Relaxed structures: Pm-3m ScAl3(111) on P-3m1 SrMg2As2(0001)

4 cells of ScAl3(111) on 7 of SrMg2As2(0001), with [01-1] along [5-4-10]; the film is strained by +0.9% and +0.9% in the plane and −0.2% along its normal. The learned potential PET-MAD placed the film on the substrate, for up to three pairs of terminations. DFT then relaxed up to 6 Å on each side of the interface, with the rest of the substrate held and the rest of the film rigid, and the same atoms of each slab alone.

The interface (60 Al, 42 As, 42 Mg, 20 Sc and 21 Sr atoms), relaxed in r2SCAN+rVV10:
185
Lattice="-2.201 11.4367 0 -8.804 -7.6245 0 0 0 46.08" pbc="T T F"
Mg -8.808 -2.538 7.059
Mg -4.406 -2.538 7.059
Mg -6.607 1.274 7.059
Mg -2.205 1.274 7.059
Mg -8.808 5.087 7.059
Mg -4.406 5.087 7.059
Mg -2.205 8.899 7.059
As -8.807 -5.081 7.646
As -6.606 -1.269 7.646
As -2.204 -1.269 7.646
As -8.807 2.544 7.646
As -4.405 2.544 7.646
As -6.606 6.356 7.646
As -2.204 6.356 7.646
Sr -8.803 -7.62 9.657
Sr -6.602 -3.808 9.657
Sr -8.803 0.004 9.657
Sr -4.401 0.004 9.657
Sr -6.602 3.816 9.657
Sr -2.2 3.816 9.657
Sr -4.401 7.629 9.657
As -8.804 -2.542 11.575
As -4.402 -2.541 11.575
As -6.603 1.271 11.575
As -2.201 1.271 11.575
As -8.804 5.083 11.575
As -4.402 5.083 11.575
As -2.201 8.895 11.575
Mg -8.804 -5.083 12.382
Mg -6.603 -1.271 12.382
Mg -2.201 -1.271 12.382
Mg -8.804 2.542 12.382
Mg -4.402 2.541 12.382
Mg -6.603 6.354 12.382
Mg -2.201 6.354 12.382
Mg -8.804 -2.542 14.281
Mg -4.402 -2.541 14.281
Mg -6.603 1.271 14.281
Mg -2.201 1.271 14.281
Mg -8.804 5.083 14.281
Mg -4.402 5.083 14.281
Mg -2.201 8.895 14.281
As -8.804 -5.083 15.087
As -6.603 -1.271 15.087
As -2.201 -1.271 15.087
As -8.804 2.542 15.087
As -4.402 2.541 15.087
As -6.603 6.354 15.087
As -2.201 6.354 15.087
Sr -6.603 -3.812 17.026
Sr -8.804 0 17.026
Sr -4.402 0 17.026
Sr 0 0 17.026
Sr -6.603 3.812 17.026
Sr -2.201 3.812 17.026
Sr -4.402 7.625 17.026
As -8.804 -2.542 18.964
As -4.402 -2.541 18.964
As -6.603 1.271 18.964
As -2.201 1.271 18.964
As -8.804 5.083 18.964
As -4.402 5.083 18.964
As -2.201 8.895 18.964
Mg -8.804 -5.083 19.771
Mg -6.603 -1.271 19.771
Mg -2.201 -1.271 19.771
Mg -8.804 2.542 19.771
Mg -4.402 2.541 19.771
Mg -6.603 6.354 19.771
Mg -2.201 6.354 19.771
Mg -8.804 -2.542 21.669
Mg -4.402 -2.541 21.669
Mg -6.603 1.271 21.669
Mg -2.201 1.271 21.669
Mg -8.804 5.083 21.669
Mg -4.402 5.083 21.669
Mg -2.201 8.895 21.669
As -8.783 -5.067 22.462
As -6.618 -1.279 22.487
As -2.197 -1.296 22.461
As -8.792 2.532 22.488
As -4.426 2.55 22.458
As -6.605 6.353 22.5
As -2.199 6.37 22.486
Sr -4.421 -0.035 24.321
Sr -10.966 3.815 24.323
Sr -2.226 3.844 24.319
Sr -6.573 -3.808 24.461
Sr -8.804 -0.001 24.453
Sr -6.623 3.831 24.453
Sr -4.414 7.593 24.451
As -2.2 1.27 25.849
As -6.644 1.275 26.441
As -8.781 -2.503 26.459
As -4.26 -2.512 26.49
As -4.445 4.936 26.465
As -8.903 5.188 26.519
As -2.193 8.853 26.456
Mg -9.067 -5.102 27.007
Mg -2.1 -1.034 27.003
Mg -4.253 2.33 27.005
Mg -6.496 -1.296 27.114
Mg -8.83 2.634 27.113
Mg -2.286 6.271 27.106
Mg -6.586 6.352 27.268
Al -8.327 -2.931 29.176
Al -6.54 1.901 29.185
Al -2.814 8.667 29.157
Sc -8.828 0.006 29.525
Sc -7.652 -5.789 29.595
Sc -3.447 -1.929 29.573
Al -1.212 0.016 29.59
Al -3.838 1.01 29.581
Al -1.654 2.795 29.57
Sc -4.394 3.931 29.582
Al -7.153 4.594 29.65
Al -5.702 -3.733 29.654
Al -4.84 6.776 29.662
Al -6.159 -0.955 29.791
Al -9.307 2.801 29.792
Al -2.205 5.808 29.789
Al -2.785 -0.303 31.943
Al -0.584 1.591 31.947
Al -3.319 2.55 31.945
Al -7.178 -4.131 31.972
Al -5.004 -2.2 31.99
Al -7.738 -1.239 31.987
Sc -5.542 0.687 31.974
Al -8.295 1.582 31.983
Al -6.064 3.515 31.972
Al -8.831 4.431 31.989
Sc -1.091 4.451 31.969
Al -3.861 5.428 31.986
Sc -6.637 6.364 31.956
Al -1.657 7.314 31.982
Al -4.451 8.277 31.965
Sc -2.255 10.145 31.971
Al -8.832 -4.434 34.331
Sc -6.631 -2.528 34.331
Al -9.383 -1.575 34.331
Al -4.43 -0.622 34.331
Al -7.182 0.331 34.331
Al -9.933 1.284 34.331
Sc -2.229 1.284 34.331
Al -4.981 2.237 34.331
Sc -7.732 3.19 34.331
Al -10.483 4.143 34.331
Al -2.78 4.143 34.331
Al -5.531 5.096 34.331
Al -8.282 6.05 34.331
Sc -3.33 7.003 34.331
Al -6.081 7.956 34.331
Al -3.88 9.862 34.331
Sc -7.733 -5.706 36.643
Sc -3.331 -1.893 36.643
Sc -8.834 0.013 36.643
Sc -4.432 3.825 36.643
Al -5.541 -3.789 36.704
Al -8.273 -2.843 36.702
Al -6.089 -0.955 36.703
Al -1.139 0.023 36.704
Al -3.871 0.969 36.702
Al -6.642 1.929 36.704
Al -9.373 2.875 36.702
Al -1.687 2.858 36.703
Al -7.189 4.764 36.703
Al -2.24 5.741 36.704
Al -4.971 6.688 36.702
Al -2.787 8.576 36.703
Sc -5.536 0.649 39.012
Sc -1.134 4.461 39.012
Sc -6.637 6.367 39.012
Sc -2.235 10.179 39.012
Al -7.176 -4.085 39.09
Al -5.009 -2.213 39.088
Al -7.715 -1.279 39.089
Al -2.774 -0.273 39.09
Al -8.277 1.633 39.09
Al -0.607 1.599 39.088
Al -3.313 2.533 39.089
Al -6.109 3.505 39.088
Al -8.816 4.439 39.089
Al -3.875 5.445 39.09
Al -1.707 7.317 39.088
Al -4.414 8.252 39.089

The strained slab of Pm-3m ScAl3(111) alone (60 Al and 20 Sc atoms), relaxed in r2SCAN+rVV10:
80
Lattice="-2.201 11.4367 0 -8.804 -7.6245 0 0 0 23.04" pbc="T T F"
Al -5.565 -3.788 6.701
Al -8.245 -2.859 6.702
Al -6.093 -0.98 6.691
Al -1.163 0.024 6.701
Al -3.843 0.953 6.702
Al -6.666 1.93 6.701
Al -1.691 2.832 6.691
Al -9.345 2.859 6.702
Al -7.194 4.738 6.691
Al -2.263 5.743 6.701
Al -4.943 6.671 6.702
Al -2.792 8.55 6.691
Sc -7.733 -5.715 6.857
Sc -3.331 -1.903 6.857
Sc -8.834 0.003 6.857
Sc -4.432 3.815 6.857
Al -7.174 -4.101 9.137
Al -5.007 -2.229 9.137
Al -7.719 -1.29 9.137
Al -2.772 -0.288 9.137
Al -8.275 1.618 9.137
Al -0.605 1.583 9.137
Al -3.317 2.522 9.137
Al -6.108 3.489 9.137
Al -8.82 4.428 9.137
Al -3.873 5.43 9.137
Al -1.706 7.301 9.137
Al -4.418 8.241 9.138
Sc -5.534 0.634 9.18
Sc -1.132 4.446 9.18
Sc -6.635 6.352 9.18
Sc -2.232 10.165 9.18
Al -8.833 -4.442 11.519
Sc -6.632 -2.536 11.519
Al -9.383 -1.583 11.519
Al -4.431 -0.63 11.519
Al -7.182 0.323 11.519
Al -9.933 1.276 11.519
Sc -2.23 1.276 11.519
Al -4.981 2.229 11.519
Sc -7.732 3.182 11.519
Al -10.484 4.135 11.519
Al -2.78 4.135 11.519
Al -5.532 5.088 11.519
Al -8.283 6.041 11.519
Sc -3.331 6.994 11.519
Al -6.082 7.947 11.519
Al -3.881 9.853 11.519
Sc -7.734 -5.714 13.83
Sc -3.332 -1.902 13.83
Sc -8.835 0.004 13.83
Sc -4.433 3.817 13.83
Al -5.542 -3.798 13.891
Al -8.274 -2.851 13.889
Al -6.089 -0.963 13.89
Al -1.14 0.015 13.891
Al -3.872 0.961 13.889
Al -6.643 1.921 13.891
Al -1.687 2.849 13.89
Al -9.374 2.867 13.889
Al -7.19 4.755 13.89
Al -2.241 5.733 13.891
Al -4.972 6.679 13.889
Al -2.788 8.568 13.89
Sc -5.537 0.641 16.199
Sc -1.135 4.453 16.199
Sc -6.637 6.359 16.199
Sc -2.235 10.171 16.199
Al -7.177 -4.094 16.277
Al -5.009 -2.221 16.276
Al -7.716 -1.287 16.276
Al -2.775 -0.281 16.277
Al -8.277 1.625 16.277
Al -0.608 1.591 16.276
Al -3.314 2.525 16.276
Al -6.11 3.497 16.276
Al -8.817 4.431 16.276
Al -3.875 5.437 16.277
Al -1.708 7.309 16.276
Al -4.415 8.243 16.276
